Relaxed point defects in ScCsSe2 (R3m)

Each is one defect in a periodic cell, named by the atoms that it adds and removes. Nearby atoms may have rearranged, and its site needn't be the most stable one. Unless it was free, the lattice is the bulk crystal's, which may come from another functional.

One Se vacancy (Cs12Sc12Se23, charge +2), loosely relaxed in r2SCAN:
47
Lattice="-8.067 2.3287 -8.3286 -2.0167 -8.1506 -8.3286 -10.0837 1.1644 8.3286" pbc="T T T"
Cs -10.1 -5.808 -12.44
Se -14.204 -3.446 -9.896
Se -4.05 -6.982 -9.793
Se -8.06 -0.02 -9.8
Se -10.082 -3.585 -9.676
Sc -12.357 -4.531 -8.499
Sc -7.791 -4.49 -8.504
Sc -16.192 -4.648 -8.315
Sc -14.118 -1.166 -8.319
Sc -10.067 -1.164 -8.334
Se -14.066 -5.786 -6.858
Se -6.069 -5.783 -6.876
Se -12.098 -2.393 -6.883
Se -8.033 -2.378 -6.866
Se -16.133 -2.339 -6.852
Se -10.099 1.145 -6.852
Cs -8.178 -4.708 -4.22
Cs -14.093 -1.115 -4.17
Cs -16.181 -4.655 -4.128
Cs -12.161 -4.621 -4.055
Cs -4.01 -4.632 -4.129
Cs -18.191 -1.161 -4.129
Cs -10.092 -1.12 -4.141
Cs -6.041 -1.13 -4.128
Cs -12.076 2.331 -4.146
Se -8.071 -2.447 -1.568
Se -16.003 -2.268 -1.553
Se -10.108 -5.842 -1.478
Se -12.062 -2.315 -1.46
Se -14.085 1.181 -1.461
Se -4.037 -2.344 -1.442
Se -10.006 1.199 -1.368
Se -6.122 1.206 -1.347
Sc -8.076 -0.298 -0.176
Sc -10.112 -3.551 0.014
Sc -14.04 -3.479 0.011
Sc -12.082 0.013 0.018
Sc -4.036 0.012 -0.006
Sc -0.048 -0.022 -0.009
Sc -16.091 0.057 0.005
Se -12.092 -4.683 1.477
Se -14.085 -1.155 1.472
Se -10.012 -1.16 1.465
Se -6.102 -1.147 1.453
Se -16.136 2.329 1.468
Cs -12.104 0.029 4.205
Cs -8.102 -0.007 4.263

One Sc vacancy (Cs12Sc11Se24, charge -3), relaxed in r2SCAN:
47
Lattice="-8.067 2.3287 -8.3286 -2.0167 -8.1506 -8.3286 -10.0837 1.1644 8.3286" pbc="T T T"
Cs -10.116 -5.838 -12.896
Se -4.157 -6.945 -9.852
Se -10.075 -3.56 -9.837
Se -14.058 -3.489 -9.801
Se -6.032 -3.482 -9.774
Se -8.089 -0.143 -9.848
Sc -8.064 -4.652 -8.368
Sc -10.048 -1.117 -8.355
Sc -12.083 -4.657 -8.344
Sc -16.194 -4.648 -8.35
Se -14.048 -5.84 -6.87
Se -16.101 -2.328 -6.852
Se -10.046 -5.817 -6.834
Se -6.04 -5.832 -6.845
Se -12.11 -2.389 -6.848
Se -8.062 -2.33 -6.846
Se -10.359 1.003 -6.77
Cs -16.183 -4.588 -4.11
Cs -7.982 -4.586 -4.133
Cs -4.012 -4.624 -4.138
Cs -18.121 -1.191 -4.128
Cs -10.089 -1.207 -4.114
Cs -14.116 -1.141 -4.135
Cs -6.032 -1.134 -4.126
Cs -12.168 2.387 -4.12
Cs -12.119 -4.699 -4.042
Se -9.908 -5.732 -1.547
Se -12.084 -2.324 -1.511
Se -8.029 -2.299 -1.468
Se -4.048 -2.349 -1.497
Se -14.096 1.161 -1.514
Se -10.072 1.16 -1.514
Se -6.097 1.186 -1.504
Sc -14.076 -3.564 -0.022
Sc -10.116 -3.553 -0.019
Sc -6.043 -3.488 0
Sc -12.102 0.002 0.01
Sc -8.059 0.013 -0.011
Sc -3.973 0.014 -0.03
Sc -16.172 0.076 -0.015
Se -14.112 -1.177 1.44
Se -12.074 -4.432 1.526
Se -6.103 -1.17 1.48
Se -10.055 -1.132 1.455
Se -15.897 2.224 1.539
Cs -12.11 0.024 4.245
Cs -8.141 0.053 4.294

One Sc vacancy (Cs12Sc11Se24, charge -2, atomic moments summing to 0.6 μB), relaxed in r2SCAN:
47
Lattice="-8.067 2.3287 -8.3286 -2.0167 -8.1506 -8.3286 -10.0837 1.1644 8.3286" pbc="T T T"
Cs -10.098 -5.827 -12.876
Se -4.137 -6.944 -9.825
Se -10.081 -3.554 -9.842
Se -14.066 -3.487 -9.8
Se -6.047 -3.498 -9.805
Se -8.082 -0.126 -9.829
Sc -8.09 -4.661 -8.361
Sc -16.147 -4.63 -8.375
Sc -6.118 -1.154 -8.403
Sc -12.079 -4.656 -8.344
Sc -14.101 -1.154 -8.313
Sc -10.051 -1.13 -8.348
Se -14.046 -5.843 -6.869
Se -6.05 -5.817 -6.858
Se -12.104 -2.391 -6.85
Se -10.056 -5.823 -6.833
Se -16.118 -2.334 -6.847
Se -8.055 -2.345 -6.848
Se -10.332 1.014 -6.777
Cs -16.165 -4.594 -4.103
Cs -8.021 -4.61 -4.13
Cs -4.049 -4.63 -4.102
Cs -18.121 -1.178 -4.117
Cs -10.092 -1.203 -4.126
Cs -6.056 -1.173 -4.093
Cs -14.114 -1.141 -4.147
Cs -12.16 2.378 -4.131
Cs -12.116 -4.687 -4.048
Se -9.947 -5.749 -1.483
Se -12.092 -2.313 -1.51
Se -8.031 -2.309 -1.465
Se -4.046 -2.347 -1.488
Se -14.098 1.152 -1.51
Se -10.06 1.167 -1.529
Se -6.09 1.179 -1.502
Sc -14.138 -3.555 -0.079
Sc -10.075 -3.507 -0.039
Sc -12.063 0.027 -0.026
Sc -8.054 0.018 -0.011
Sc -3.98 0.009 -0.017
Se -12.118 -4.34 1.519
Se -14.074 -1.152 1.464
Se -6.105 -1.165 1.481
Se -10.061 -1.125 1.463
Se -15.835 2.138 1.525
Cs -12.097 0.034 4.262
Cs -8.136 0.049 4.29

One interstitial Se atom (Cs12Sc12Se25, charge -2), loosely relaxed in r2SCAN:
49
Lattice="-8.067 2.3287 -8.3286 -2.0167 -8.1506 -8.3286 -10.0837 1.1644 8.3286" pbc="T T T"
Cs -10.077 -5.803 -12.528
Se -14.137 -3.544 -9.865
Se -6.041 -3.499 -9.861
Se -4.023 -6.955 -9.834
Se -10.036 -3.514 -9.827
Se -8.013 -0.016 -9.834
Sc -10.159 -1.119 -8.503
Sc -16.142 -4.703 -8.37
Sc -12.061 -4.615 -8.376
Sc -7.912 -4.59 -8.109
Sc -4.158 -4.556 -8.114
Sc -6.055 -1.326 -8.126
Se -14.055 -5.759 -6.905
Se -16.169 -2.367 -6.898
Se -12.188 -2.315 -6.932
Se -10.098 1.147 -6.948
Se -6.066 -6.334 -6.847
Se -10.073 -5.831 -6.847
Se -8.535 -2.119 -6.84
Se -6.035 -3.476 -6.519
Cs -16.136 -4.656 -4.151
Cs -12.099 -4.596 -4.157
Cs -14.178 -1.167 -4.157
Cs -18.187 -1.124 -4.155
Cs -4.017 -4.77 -4.137
Cs -8.13 -4.654 -4.114
Cs -10.207 -1.079 -4.141
Cs -6.092 -1.064 -4.135
Cs -12.129 2.217 -4.131
Se -4.125 -2.401 -1.641
Se -9.958 1.227 -1.552
Se -10.098 -5.844 -1.495
Se -12.117 -2.329 -1.491
Se -8.107 -2.328 -1.54
Se -14.13 1.126 -1.483
Se -6.039 1.21 -1.503
Sc -4.043 -0.101 -0.173
Sc -6.103 -3.524 -0.07
Sc -0.051 -0.021 -0.057
Sc -11.978 0.078 -0.134
Sc -10.117 -3.475 -0.045
Sc -8.009 0.02 -0.049
Se -6.061 -1.263 1.401
Se -9.964 -1.163 1.413
Se -12.092 -4.672 1.454
Se -13.614 -0.93 1.498
Se -16.129 2.308 1.455
Cs -8.035 0.012 4.171
Cs -11.978 0.097 4.211

One interstitial Se atom (Cs12Sc12Se25, charge -1, atomic moments summing to 0.7 μB), relaxed in r2SCAN:
49
Lattice="-8.067 2.3287 -8.3286 -2.0167 -8.1506 -8.3286 -10.0837 1.1644 8.3286" pbc="T T T"
Cs -10.093 -5.817 -12.525
Se -4.002 -6.976 -9.858
Se -6.031 -3.507 -9.886
Se -14.119 -3.534 -9.844
Se -10.04 -3.515 -9.832
Se -8.014 -0.04 -9.839
Sc -10.174 -1.125 -8.502
Sc -16.125 -4.707 -8.363
Sc -12.068 -4.623 -8.359
Sc -4.077 -4.62 -8.253
Sc -7.968 -4.621 -8.219
Sc -6.044 -1.254 -8.244
Se -5.92 -6.208 -6.868
Se -14.061 -5.808 -6.89
Se -10.04 -5.825 -6.854
Se -16.141 -2.369 -6.896
Se -12.174 -2.316 -6.929
Se -10.092 1.141 -6.945
Se -8.585 -2.063 -6.716
Se -6.337 -3.306 -6.559
Cs -16.135 -4.659 -4.162
Cs -4.055 -4.707 -4.174
Cs -12.083 -4.609 -4.17
Cs -14.161 -1.161 -4.169
Cs -18.19 -1.144 -4.173
Cs -8.142 -4.674 -4.069
Cs -10.261 -1.045 -4.055
Cs -6.072 -1.034 -4.094
Cs -12.124 2.267 -4.137
Se -4.096 -2.378 -1.616
Se -10.082 -5.859 -1.481
Se -12.104 -2.361 -1.49
Se -8.091 -2.325 -1.53
Se -14.105 1.115 -1.476
Se -9.981 1.214 -1.509
Se -6.028 1.219 -1.478
Sc -6.095 -3.514 -0.058
Sc -4.023 -0.079 -0.139
Sc -11.987 0.037 -0.085
Sc -0.03 -0.03 -0.055
Sc -10.092 -3.497 -0.036
Sc -8.011 0.011 -0.031
Se -12.071 -4.698 1.436
Se -9.97 -1.172 1.427
Se -6.027 -1.221 1.416
Se -16.115 2.285 1.446
Se -13.676 -1.113 1.484
Cs -8.033 0.002 4.175
Cs -12.011 0.061 4.192

One interstitial Cs atom (Cs13Sc12Se24, charge +1), loosely relaxed in r2SCAN:
49
Lattice="-8.067 2.3287 -8.3286 -2.0167 -8.1506 -8.3286 -10.0837 1.1644 8.3286" pbc="T T T"
Cs -9.87 -5.795 -12.402
Se -4.103 -7.045 -9.78
Se -14.213 -3.587 -9.792
Se -10.169 -3.585 -9.757
Se -8.155 -0.062 -9.782
Se -6.137 -3.563 -9.741
Sc -16.199 -4.715 -8.274
Sc -8.141 -4.698 -8.261
Sc -4.135 -4.723 -8.264
Sc -14.226 -1.27 -8.284
Sc -10.167 -1.23 -8.331
Sc -6.143 -1.213 -8.317
Sc -8.136 2.274 -8.318
Sc -12.161 -4.707 -8.237
Se -8.16 -2.351 -6.85
Se -10.084 1.063 -6.863
Se -2.106 -5.912 -6.807
Se -16.229 -2.416 -6.806
Se -12.181 -2.358 -6.836
Se -4.19 -2.425 -6.819
Se -14.142 -5.879 -6.724
Se -6.15 -5.91 -6.733
Se -10.125 -5.838 -6.729
Cs -16.226 -4.575 -4.058
Cs -4.1 -4.616 -4.061
Cs -18.26 -1.136 -4.069
Cs -14.331 -1.058 -4.05
Cs -10.257 -1.143 -4.057
Cs -6.394 -1.104 -4.077
Cs -8.14 -4.276 -4.049
Cs -12.347 -4.232 -4.011
Cs -2.88 -1.106 -4.048
Cs -11.345 2.378 -4.049
Se -10.161 -5.866 -1.498
Se -4.186 -2.42 -1.367
Se -12.205 -2.328 -1.351
Se -8.174 -2.341 -1.359
Se -14.119 1.098 -1.361
Se -6.089 1.1 -1.37
Se -10.069 1.081 -1.298
Sc -10.181 -3.584 0.042
Sc -12.177 -0.063 0.116
Sc -8.106 -0.078 0.118
Sc -4.099 -0.064 0.078
Se -10.184 -1.311 1.515
Se -6.07 -1.301 1.508
Se -16.175 2.265 1.488
Cs -9.741 0.593 4.092
Cs -6.513 0.529 4.192

One interstitial Sc atom (Cs12Sc13Se24, charge +3), loosely relaxed in r2SCAN:
49
Lattice="-8.067 2.3287 -8.3286 -2.0167 -8.1506 -8.3286 -10.0837 1.1644 8.3286" pbc="T T T"
Cs -10.124 -5.819 -12.451
Se -4.031 -7.039 -9.783
Se -14.116 -3.484 -9.769
Se -10.128 -3.48 -9.785
Se -8.096 0.01 -9.789
Se -6.045 -3.507 -9.553
Sc -8.429 -4.872 -8.428
Sc -16.107 -4.588 -8.301
Sc -12.172 -4.646 -8.288
Sc -14.135 -1.175 -8.276
Sc -10.205 -1.123 -8.321
Sc -8.059 2.326 -8.31
Sc -6.043 -3.501 -7.028
Se -10.089 1.144 -6.851
Se -10.145 -5.872 -6.802
Se -6.048 -5.947 -6.774
Se -14.121 -5.827 -6.831
Se -16.11 -2.33 -6.808
Se -12.099 -2.335 -6.831
Se -8.172 -2.297 -6.764
Cs -16.131 -4.604 -4.076
Cs -12.111 -4.641 -4.118
Cs -18.117 -1.161 -4.084
Cs -14.14 -1.154 -4.082
Cs -10.117 -1.117 -4.085
Cs -12.099 2.311 -4.079
Cs -8.175 -4.692 -3.993
Cs -3.982 -4.695 -4.029
Cs -6.074 -1.071 -4.036
Se -12.016 -2.308 -1.468
Se -4.051 -2.349 -1.481
Se -6.05 1.108 -1.458
Se -14.054 1.204 -1.464
Se -10.086 -5.841 -1.423
Se -8.054 -2.345 -1.437
Se -10.051 1.167 -1.442
Sc -13.752 -3.667 -0.131
Sc -16.103 0.388 -0.126
Sc -10.01 -3.511 0.028
Sc -8.083 -0.069 0.042
Sc -4.056 -0.137 0.013
Sc -11.971 0.077 -0.004
Se -12.047 -4.689 1.526
Se -10.073 -1.187 1.491
Se -6.04 -1.187 1.506
Se -14.006 -1.119 1.548
Se -16.119 2.371 1.527
Cs -12.072 0.027 4.22
Cs -8.071 0.009 4.213

One interstitial Sc atom (Cs12Sc13Se24, charge +2, atomic moments summing to 0.8 μB), relaxed in r2SCAN:
49
Lattice="-8.067 2.3287 -8.3286 -2.0167 -8.1506 -8.3286 -10.0837 1.1644 8.3286" pbc="T T T"
Cs -10.12 -5.819 -12.437
Se -4.025 -7.038 -9.791
Se -14.117 -3.495 -9.774
Se -10.148 -3.466 -9.795
Se -8.094 0.011 -9.791
Se -6.018 -3.49 -9.575
Sc -8.332 -4.809 -8.424
Sc -16.101 -4.593 -8.301
Sc -12.141 -4.648 -8.292
Sc -14.131 -1.176 -8.292
Sc -10.2 -1.132 -8.332
Sc -8.063 2.324 -8.308
Sc -6.125 -3.552 -7.005
Se -10.08 1.147 -6.858
Se -5.988 -6.021 -6.763
Se -10.141 -5.871 -6.809
Se -14.122 -5.828 -6.825
Se -16.11 -2.331 -6.806
Se -12.111 -2.332 -6.828
Se -8.201 -2.215 -6.769
Cs -16.137 -4.614 -4.068
Cs -12.111 -4.643 -4.123
Cs -18.128 -1.159 -4.074
Cs -14.137 -1.154 -4.086
Cs -10.127 -1.108 -4.086
Cs -12.091 2.294 -4.073
Cs -8.179 -4.695 -3.977
Cs -3.99 -4.685 -4.011
Cs -6.075 -1.08 -4.016
Se -4.061 -2.352 -1.489
Se -12.021 -2.31 -1.464
Se -6.049 1.084 -1.459
Se -14.054 1.203 -1.461
Se -10.088 -5.838 -1.419
Se -8.056 -2.344 -1.444
Se -10.048 1.171 -1.445
Sc -13.788 -3.654 -0.115
Sc -16.103 0.356 -0.112
Sc -10.01 -3.499 0.027
Sc -4.055 -0.123 0.002
Sc -8.074 -0.045 0.036
Sc -11.976 0.068 0.004
Se -12.026 -4.686 1.52
Se -10.077 -1.188 1.503
Se -6.043 -1.196 1.502
Se -14.035 -1.135 1.511
Se -16.109 2.386 1.523
Cs -12.091 0.02 4.217
Cs -8.076 0.016 4.207

Se in place of one Cs atom (Cs11Sc12Se25, charge +1), loosely relaxed in r2SCAN:
48
Lattice="-8.067 2.3287 -8.3286 -2.0167 -8.1506 -8.3286 -10.0837 1.1644 8.3286" pbc="T T T"
Se -10.834 -5.353 -13.845
Se -4.054 -6.998 -9.801
Se -10.112 -3.609 -9.819
Se -6.11 -3.489 -9.845
Se -8.063 -0.067 -9.833
Se -14.068 -3.484 -9.739
Sc -4.224 -4.631 -8.41
Sc -10.019 -1.419 -8.416
Sc -16.066 -4.703 -8.34
Sc -12.115 -4.723 -8.281
Sc -8.12 -4.681 -8.311
Sc -14.02 -1.165 -8.254
Se -8.053 -2.329 -6.86
Se -10.129 1.307 -6.866
Se -14.112 -5.855 -6.803
Se -10.079 -5.84 -6.795
Se -6.085 -5.791 -6.834
Se -16.079 -2.358 -6.833
Se -12.013 -2.332 -6.809
Cs -16.33 -4.656 -4.149
Cs -12.127 -4.642 -4.079
Cs -8.057 -4.615 -4.109
Cs -4.08 -4.604 -4.066
Cs -18.272 -1.318 -4.141
Cs -14.072 -1.202 -4.081
Cs -10.032 -1.031 -4.061
Cs -6.089 -1.021 -4.137
Cs -12.064 2.397 -4.035
Se -10.018 -5.83 -1.479
Se -7.951 -2.317 -1.464
Se -14.038 1.104 -1.473
Se -6.152 1.19 -1.473
Se -10.068 1.135 -1.398
Se -12.047 -2.461 -1.305
Se -3.924 -2.279 -1.306
Sc -9.817 -3.462 -0.059
Sc -18.009 3.397 -0.118
Sc -16.083 -0.012 -0.033
Sc -12.066 -0.037 0.049
Sc -4.181 0.156 -0.046
Sc -8.082 0.017 0.065
Se -12.235 -4.67 1.412
Se -16.082 2.285 1.366
Se -10.053 -1.268 1.523
Se -14.133 -1.21 1.471
Se -6.013 -1.156 1.501
Cs -12.13 -0.002 4.22
Cs -8.049 -0.046 4.223

Se in place of one Cs atom (Cs11Sc12Se25, charge +3), loosely relaxed in r2SCAN:
48
Lattice="-8.067 2.3287 -8.3286 -2.0167 -8.1506 -8.3286 -10.0837 1.1644 8.3286" pbc="T T T"
Se -10.384 -5.639 -14.131
Se -4.055 -7.01 -9.856
Se -6.144 -3.632 -9.899
Se -8.106 -0.149 -9.875
Se -10.137 -3.653 -9.794
Se -13.972 -3.387 -9.778
Sc -4.24 -4.689 -8.393
Sc -6.276 -1.556 -8.366
Sc -10.089 -1.423 -8.433
Sc -8.198 -4.788 -8.302
Sc -15.852 -4.28 -8.302
Sc -12.098 -4.707 -8.227
Sc -13.983 -1.049 -8.226
Se -10.079 1.239 -6.933
Se -10.104 -5.853 -6.762
Se -14.117 -5.757 -6.762
Se -6.083 -5.831 -6.84
Se -8.166 -2.402 -6.817
Se -4.148 -2.448 -6.848
Se -12.031 -2.281 -6.782
Se -16.071 -2.207 -6.748
Cs -16.381 -4.715 -4.208
Cs -6.119 -1.03 -4.15
Cs -3.986 -4.68 -4.122
Cs -12.098 -4.565 -4.07
Cs -8.004 -4.617 -4.108
Cs -18.319 -1.369 -4.139
Cs -11.915 2.413 -4.063
Cs -14.055 -1.059 -3.983
Cs -10.034 -1.032 -4.024
Se -9.968 -5.743 -1.479
Se -6.19 1.162 -1.494
Se -7.957 -2.275 -1.434
Se -3.943 -2.255 -1.33
Se -10.203 1.119 -1.33
Se -12.099 -2.394 -1.234
Se -14.372 1.325 -0.976
Sc -4.199 0.158 -0.066
Sc -9.851 -3.407 -0.049
Sc -8.111 0.027 0.071
Sc -12.045 -0.056 0.242
Se -15.773 2.099 0.894
Se -12.166 -4.683 1.319
Se -5.999 -1.1 1.534
Se -10.054 -1.242 1.593
Cs -12.167 -0.002 4.212
Cs -8.036 -0.007 4.247
Sc -10 1.09 8.017

Se in place of one Cs atom (Cs11Sc12Se25, charge -1), loosely relaxed in r2SCAN:
48
Lattice="-8.067 2.3287 -8.3286 -2.0167 -8.1506 -8.3286 -10.0837 1.1644 8.3286" pbc="T T T"
Sc -10.069 -5.822 -16.349
Se -10.056 -3.606 -9.802
Se -14.037 -3.46 -9.79
Se -6.02 -3.495 -9.8
Se -4.021 -6.968 -9.741
Se -8.04 -0.023 -9.741
Sc -16.072 -4.622 -8.372
Sc -10.006 -1.388 -8.398
Sc -12.093 -4.694 -8.283
Sc -8.055 -4.652 -8.297
Sc -14.079 -1.139 -8.291
Se -10.374 0.98 -7.007
Se -16.084 -2.314 -6.85
Se -14.086 -5.823 -6.809
Se -10.046 -5.818 -6.781
Se -6.019 -5.804 -6.841
Se -12.061 -2.381 -6.827
Se -8.023 -2.327 -6.847
Se -8.835 1.838 -5.408
Cs -6.183 -0.941 -4.153
Cs -3.922 -4.781 -4.144
Cs -16.28 -4.616 -4.124
Cs -12.122 -4.637 -4.066
Cs -8.035 -4.607 -4.068
Cs -18.198 -1.251 -4.113
Cs -14.105 -1.138 -4.133
Cs -10.073 -1.09 -4.087
Cs -12.008 2.369 -4.094
Se -12.056 -2.287 -1.49
Se -7.999 -2.294 -1.455
Se -14.03 1.159 -1.505
Se -6.117 1.227 -1.467
Se -10.072 -5.826 -1.421
Se -3.963 -2.293 -1.365
Se -10.063 1.165 -1.397
Sc -4.172 0.17 -0.065
Sc -10.039 -3.464 -0.029
Sc -14.062 -3.446 -0.021
Sc -16.055 0.018 -0.036
Sc -12.06 0.017 0.034
Sc -8.098 0.019 0.052
Se -12.018 -4.498 1.409
Se -15.917 2.295 1.385
Se -14.094 -1.164 1.515
Se -10.057 -1.169 1.53
Se -6.061 -1.126 1.501
Cs -12.137 0.014 4.268
Cs -8.071 0.013 4.267

Se in place of one Cs atom (Cs11Sc12Se25, charge -3), relaxed in r2SCAN:
48
Lattice="-8.067 2.3287 -8.3286 -2.0167 -8.1506 -8.3286 -10.0837 1.1644 8.3286" pbc="T T T"
Sc -10.117 -5.833 -15.325
Se -10.13 -5.811 -12.819
Se -4.176 -6.938 -9.885
Se -6.088 -3.539 -9.866
Se -8.097 -0.196 -9.93
Se -14.01 -3.488 -9.803
Se -10.111 -3.604 -9.709
Sc -16.098 -4.603 -8.469
Sc -10.058 -1.234 -8.457
Sc -8.101 -4.671 -8.296
Sc -12.091 -4.678 -8.242
Se -10.346 0.985 -6.992
Se -6.007 -5.831 -6.882
Se -16.122 -2.342 -6.908
Se -8.044 -2.308 -6.872
Se -14.145 -5.819 -6.814
Se -12.094 -2.327 -6.822
Se -10.049 -5.818 -6.717
Cs -3.873 -4.836 -4.17
Cs -16.464 -4.655 -4.173
Cs -18.311 -1.466 -4.172
Cs -14.181 -1.17 -4.167
Cs -6.183 -0.9 -4.175
Cs -12.146 -4.635 -4.068
Cs -7.905 -4.54 -4.123
Cs -9.94 -0.894 -4.128
Cs -11.795 2.354 -4.13
Se -9.934 -5.738 -1.571
Se -4.102 -2.386 -1.6
Se -12.053 -2.251 -1.581
Se -14.025 1.147 -1.578
Se -8.007 -2.256 -1.473
Se -6.128 1.181 -1.376
Se -10.07 1.158 -1.309
Sc -16.16 -0.039 -0.154
Sc -14.154 -3.49 -0.145
Sc -10.033 -3.479 -0.131
Sc -4.067 0.041 -0.112
Sc -6.009 -3.472 -0.004
Sc -12.098 0.003 0.023
Sc -8.069 0.009 0.089
Se -12.094 -4.387 1.303
Se -15.902 2.192 1.286
Se -14.158 -1.192 1.429
Se -10.073 -1.214 1.519
Se -6.035 -1.181 1.516
Cs -12.146 -0.002 4.209
Cs -8.094 -0.009 4.268

Se in place of one Cs atom (Cs11Sc12Se25, charge +2, atomic moments summing to 0.6 μB), loosely relaxed in r2SCAN:
48
Lattice="-8.067 2.3287 -8.3286 -2.0167 -8.1506 -8.3286 -10.0837 1.1644 8.3286" pbc="T T T"
Se -6.091 -3.63 -9.876
Se -4.038 -7.018 -9.8
Se -10.115 -3.64 -9.785
Se -13.987 -3.385 -9.773
Se -8.141 -0.079 -9.813
Sc -6.245 -1.518 -8.384
Sc -10.118 -1.355 -8.441
Sc -8.148 -4.762 -8.303
Sc -4.105 -4.669 -8.346
Sc -15.871 -4.301 -8.304
Sc -12.075 -4.675 -8.231
Se -6.031 -5.872 -6.858
Se -10.081 -5.837 -6.751
Se -14.121 -5.727 -6.753
Se -8.145 -2.398 -6.849
Se -4.127 -2.413 -6.818
Se -12.067 -2.273 -6.796
Se -16.095 -2.204 -6.775
Se -10.31 0.918 -6.757
Se -8.292 1.889 -5.945
Cs -16.396 -4.697 -4.191
Cs -6.158 -1.003 -4.171
Cs -3.935 -4.738 -4.137
Cs -7.95 -4.581 -4.128
Cs -12.116 -4.534 -4.08
Cs -18.283 -1.309 -4.105
Cs -10.024 -1.085 -3.97
Cs -14.095 -1.046 -4.041
Cs -11.959 2.399 -4.015
Se -9.942 -5.69 -1.519
Se -4.025 -2.303 -1.458
Se -6.149 1.161 -1.467
Se -12.11 -2.262 -1.352
Se -7.994 -2.266 -1.414
Se -10.165 1.154 -1.314
Se -14.333 1.336 -1.01
Sc -11.946 -6.878 -0.269
Sc -4.172 0.088 -0.079
Sc -9.969 -3.375 -0.02
Sc -5.953 -3.368 0.063
Sc -8.099 0.035 0.071
Sc -12.078 -0.004 0.202
Se -15.907 2.137 0.933
Se -12.05 -4.619 1.338
Se -5.994 -1.105 1.543
Se -10.075 -1.18 1.585
Cs -12.18 0.01 4.219
Cs -8.049 0.003 4.269

Se in place of one Cs atom (Cs11Sc12Se25, charge -2, atomic moments summing to 0.6 μB), relaxed in r2SCAN:
48
Lattice="-8.067 2.3287 -8.3286 -2.0167 -8.1506 -8.3286 -10.0837 1.1644 8.3286" pbc="T T T"
Sc -10.114 -5.823 -16.158
Se -10.086 -5.278 -13.39
Se -10.099 -3.591 -9.752
Se -14.064 -3.51 -9.786
Se -6.079 -3.54 -9.846
Se -8.082 -0.011 -9.774
Se -4.031 -7.022 -9.732
Sc -16.108 -4.684 -8.39
Sc -4.099 -4.645 -8.395
Sc -10.078 -1.246 -8.396
Sc -12.086 -4.685 -8.278
Sc -8.108 -4.685 -8.302
Sc -14.092 -1.183 -8.311
Se -10.257 0.977 -6.963
Se -6.035 -5.829 -6.857
Se -16.128 -2.356 -6.869
Se -14.13 -5.842 -6.814
Se -10.07 -5.844 -6.753
Se -12.093 -2.356 -6.816
Se -8.036 -2.362 -6.85
Cs -16.519 -4.626 -4.167
Cs -6.165 -0.985 -4.153
Cs -12.176 -4.663 -4.058
Cs -8.031 -4.653 -4.081
Cs -3.953 -4.738 -4.144
Cs -18.269 -1.247 -4.104
Cs -14.145 -1.184 -4.138
Cs -9.985 -0.986 -4.122
Cs -11.725 2.377 -4.141
Se -14.017 1.135 -1.561
Se -4.084 -2.381 -1.53
Se -12.061 -2.308 -1.514
Se -8.022 -2.313 -1.47
Se -10.099 -5.848 -1.408
Se -10.034 1.14 -1.357
Se -6.094 1.148 -1.403
Sc -10.011 -3.477 -0.058
Sc -16.135 -0.034 -0.093
Sc -12.08 -0.007 0.014
Sc -4.064 -0.021 -0.032
Sc -8.045 -0.004 0.072
Se -15.958 2.162 1.341
Se -12.093 -4.395 1.374
Se -14.136 -1.185 1.451
Se -10.057 -1.191 1.517
Se -6.022 -1.204 1.532
Cs -12.149 0.024 4.235
Cs -8.068 -0.022 4.269

Se in place of one Sc atom (Cs12Sc11Se25, charge -1), loosely relaxed in r2SCAN:
48
Lattice="-8.067 2.3287 -8.3286 -2.0167 -8.1506 -8.3286 -10.0837 1.1644 8.3286" pbc="T T T"
Se -10.09 -5.824 -16.589
Cs -10.283 -5.906 -12.784
Se -13.979 -3.46 -9.807
Se -10.066 -3.53 -9.824
Se -6.026 -3.488 -9.832
Se -4.047 -7.075 -9.691
Se -8.147 0.024 -9.693
Sc -16.069 -4.555 -8.453
Sc -8.082 -4.658 -8.36
Sc -12.073 -4.7 -8.345
Sc -14.109 -1.159 -8.314
Sc -6.071 -1.157 -8.343
Sc -10.179 -1.181 -8.236
Se -14.112 -5.851 -6.871
Se -6.024 -5.833 -6.871
Se -16.103 -2.332 -6.851
Se -8.058 -2.316 -6.857
Se -10.04 -5.813 -6.831
Se -12.145 -2.478 -6.838
Se -10.684 0.815 -6.559
Cs -7.809 -4.485 -4.232
Cs -14.048 -1.105 -4.166
Cs -6.055 -1.054 -4.154
Cs -16.118 -4.667 -4.138
Cs -3.945 -4.674 -4.15
Cs -10.084 -1.331 -4.053
Cs -18.129 -1.175 -4.143
Cs -12.279 2.453 -4.057
Cs -12.104 -4.725 -4.044
Se -9.63 -5.573 -1.731
Se -4.061 -2.355 -1.483
Se -12.109 -2.343 -1.477
Se -7.968 -2.247 -1.478
Se -14.13 1.145 -1.471
Se -10.102 1.137 -1.518
Se -6.06 1.188 -1.49
Sc -9.972 -3.493 -0.123
Sc -14.119 -3.509 -0.017
Sc -12.094 0.005 -0.011
Sc -8.083 0.038 -0.011
Sc -4.096 -0.074 0.091
Se -12.017 -4.665 1.362
Se -16.09 2.411 1.365
Se -14.131 -1.176 1.484
Se -10.094 -1.182 1.456
Se -6.193 -1.16 1.49
Cs -12.104 0.004 4.222
Cs -8.155 0.056 4.291
